Relaxed surfaces of BePdW2O8 (P42/m)

Miller indices refer to the conventional cell with roughly a = 5.2 Å, c = 17.6 Å. A slab's termination, or an adsorbate's site, needn't be the most stable one. Unless it was free, the lattice is the bulk crystal's, which may come from another functional.

A (102) slab (6 Be, 48 O, 6 Pd and 12 W atoms), relaxed in r2SCAN with the first 30 atoms held:
72
Lattice="5.4495 0 0 0 20.5391 0 0 0 30.0408" pbc="T T F"
W 0 7.991 11.691
O 5.133 0.883 11.989
O 2.369 16.686 12.272
O 3.08 12.825 13.149
O 0.317 8.089 13.433
W 0 0.981 13.731
O 1.396 2.039 13.974
W 2.725 16.815 14
O 4.15 17.837 14.266
O 0.317 19.91 14.405
O 4.053 1.662 14.577
O 3.08 15.205 14.639
O 1.3 17.5 14.803
Pd 2.725 3.04 15.02
Be 0 8.175 15.02
Pd 2.725 13.31 15.02
Be 0 18.444 15.02
O 4.15 9.119 15.238
O 2.369 11.415 15.401
O 1.396 4.419 15.464
O 5.133 6.709 15.636
O 1.3 8.783 15.775
W 2.725 9.805 16.041
O 4.053 4.042 16.067
W 0 5.099 16.31
O 5.133 18.531 16.608
O 2.369 13.795 16.891
O 3.08 9.933 17.768
O 0.317 5.197 18.052
W 0 18.628 18.35
O 2.413 20.098 7.541
O 5.333 4.894 8.685
W 2.545 19.788 9.216
O 2.335 17.955 9.392
O 5.174 2.246 9.742
O 4.127 20.331 9.816
O 1.259 0.098 10.092
W 0.039 3.963 10.113
Pd 2.616 16.319 10.31
Be 5.275 0.776 10.356
O 1.709 4.11 10.809
Be 0.426 11.115 10.823
O 1.851 11.701 10.794
O 2.926 14.388 10.754
O 1.13 6.883 10.937
O 4.736 12.151 10.865
O 0.152 9.648 10.967
Pd 2.756 5.724 11.113
O 4.338 4.608 11.366
O 3.808 7.407 11.447
W 3.145 12.775 11.394
W 2.305 13.844 18.647
O 1.642 19.212 18.593
O 1.111 1.472 18.675
Pd 2.693 0.356 18.928
O 5.297 16.971 19.073
O 4.319 19.737 19.104
O 3.741 1.97 19.232
O 0.714 14.468 19.176
O 3.599 14.918 19.247
Be 5.024 15.505 19.218
O 2.524 12.231 19.287
Be 0.174 5.304 19.685
Pd 2.834 10.301 19.731
W 5.41 2.117 19.928
O 4.19 5.982 19.948
O 1.323 6.288 20.225
O 0.275 3.834 20.299
O 3.115 8.665 20.649
W 2.904 6.832 20.825
O 0.117 1.186 21.355
O 3.036 6.521 22.499

A (114) slab (8 Be, 64 O, 8 Pd and 16 W atoms), relaxed in r2SCAN with the first 40 atoms held:
96
Lattice="7.7068 0 0 0 23.2518 0 0 0 26.9108" pbc="T T F"
O 2.663 11.527 11.597
O 3.158 8.664 11.764
W 1.927 9.938 11.845
W 5.78 21.564 11.845
O 2.71 6.075 11.926
Pd 3.853 1.408 12.013
Be 3.853 7.221 12.013
Pd 3.853 13.034 12.013
Be 3.853 18.847 12.013
O 4.542 22.82 11.974
O 3.165 3.249 12.052
O 4.997 19.993 12.099
W 1.927 4.504 12.181
W 5.78 16.13 12.181
O 4.548 17.404 12.262
O 5.044 14.541 12.428
O 2.71 19.072 13.14
O 7.019 21.844 13.076
O 7.012 16.365 13.435
O 4.548 7.149 13.476
O 1.191 9.885 13.452
O 2.663 13.629 13.459
O 4.542 1.67 13.835
O 1.143 4.442 13.771
O 6.516 8.972 14.482
O 7.012 6.11 14.649
W 5.78 7.383 14.73
W 1.927 19.009 14.73
O 6.564 3.521 14.811
O 7.019 0.694 14.937
Be 0 4.667 14.898
Pd 0 10.48 14.898
Be 0 16.293 14.898
O 0.688 20.265 14.859
Pd 0 22.106 14.898
O 1.143 17.439 14.985
W 5.78 1.95 15.066
W 1.927 13.576 15.066
O 0.695 14.849 15.147
O 1.191 11.987 15.313
O 1.763 1.487 7.748
O 5.17 13.004 7.935
O 2.329 17.967 8.02
O 4.417 7.051 8.166
O 6.728 10.747 8.849
O 6.313 5.111 8.973
O 6.925 8.071 9.109
W 6.125 12.417 9.224
W 1.633 0.907 9.35
W 5.669 6.78 9.291
O 1.212 22.4 9.333
Be 7.355 9.491 9.441
O 7.517 13.531 9.503
O 0.667 19.792 9.518
Pd 7.211 3.52 9.634
W 1.872 18.439 9.598
Be 0.263 21.245 9.623
Pd 0.438 15.32 9.955
O 3.211 1.207 10.163
O 0.305 1.808 10.182
O 6.59 21.598 10.25
O 6.434 16.106 10.507
O 1.207 17.021 10.489
O 3.311 18.947 10.515
O 0.692 9.683 10.583
O 5.143 12.366 10.713
O 0.664 4.401 10.933
O 4.991 6.915 10.933
O 6.57 16.599 15.978
O 3.189 19.113 15.978
O 6.417 11.148 16.197
O 3.161 13.83 16.328
O 0.542 4.567 16.396
O 2.646 6.493 16.421
O 5.127 7.408 16.404
O 4.97 1.916 16.661
O 3.549 21.706 16.729
O 0.643 22.307 16.748
Pd 3.416 8.194 16.956
Be 3.591 2.268 17.288
W 1.981 5.075 17.313
Pd 4.349 19.993 17.277
O 3.187 3.722 17.393
O 4.043 9.983 17.407
Be 4.205 14.022 17.47
O 2.641 1.114 17.577
W 5.891 16.734 17.62
W 2.221 22.607 17.561
W 5.435 11.096 17.687
O 4.635 15.443 17.801
O 5.247 18.402 17.937
O 4.832 12.766 18.062
O 7.143 16.463 18.745
O 1.525 5.547 18.891
O 6.39 10.509 18.975
O 2.09 22.027 19.163
